Relaxed crystal structures

Ca3GaN3 (P21/c), relaxed in r2SCAN:
{"group": "P2_1/a", "cell": {"a": 6.677, "b": 10.154, "c": 6.076, "beta": 97.88}, "sites": [["Ca", "4e", -0.0932, 0.246, -0.0523], ["Ca", "4e", 1.0208, 0.1803, 0.501], ["Ca", "4e", 0.6088, 0.0534, 0.3177], ["Ga", "4e", 0.178, 0.0205, 0.1455], ["N", "4e", 0.1034, 0.0295, 0.8089], ["N", "4e", 0.2697, 0.1909, 0.2627], ["N", "4e", 0.3621, 0.8777, 0.2715]]}

Ca3GaN3 (C2/m), relaxed in r2SCAN:
{"group": "C2/m", "cell": {"a": 6.666, "b": 10.379, "c": 6.035, "beta": 97.52}, "sites": [["Ca", "4g", 0, 0.2358, 0], ["Ca", "4h", 0, 0.1829, 0.5], ["Ca", "4i", 0.614, 0, 0.3378], ["Ga", "4i", 0.1902, 0, 0.14], ["N", "4i", 0.0942, 0, 0.8018], ["N", "8j", 0.3252, 0.1528, 0.2691]]}

Ca4GeN4 (P-1), relaxed in r2SCAN:
{"group": "P-1", "cell": {"a": 5.884, "b": 6.026, "c": 8.758, "alpha": 71.83, "beta": 80.01, "gamma": 68.28}, "sites": [["Ca", "2i", 0.2183, 0.4362, 0.3299], ["Ca", "2i", 0.2328, 0.9558, 0.1096], ["Ca", "2i", 0.2676, 0.7813, 0.5197], ["Ca", "2i", 0.2719, 0.5088, 0.9317], ["Ge", "2i", 0.279, 0.1535, 0.7478], ["N", "2i", 0.0233, 0.2922, 0.8944], ["N", "2i", 0.1008, 0.1718, 0.5815], ["N", "2i", 0.4721, 0.3666, 0.6937], ["N", "2i", 0.4867, 0.8296, 0.855]]}
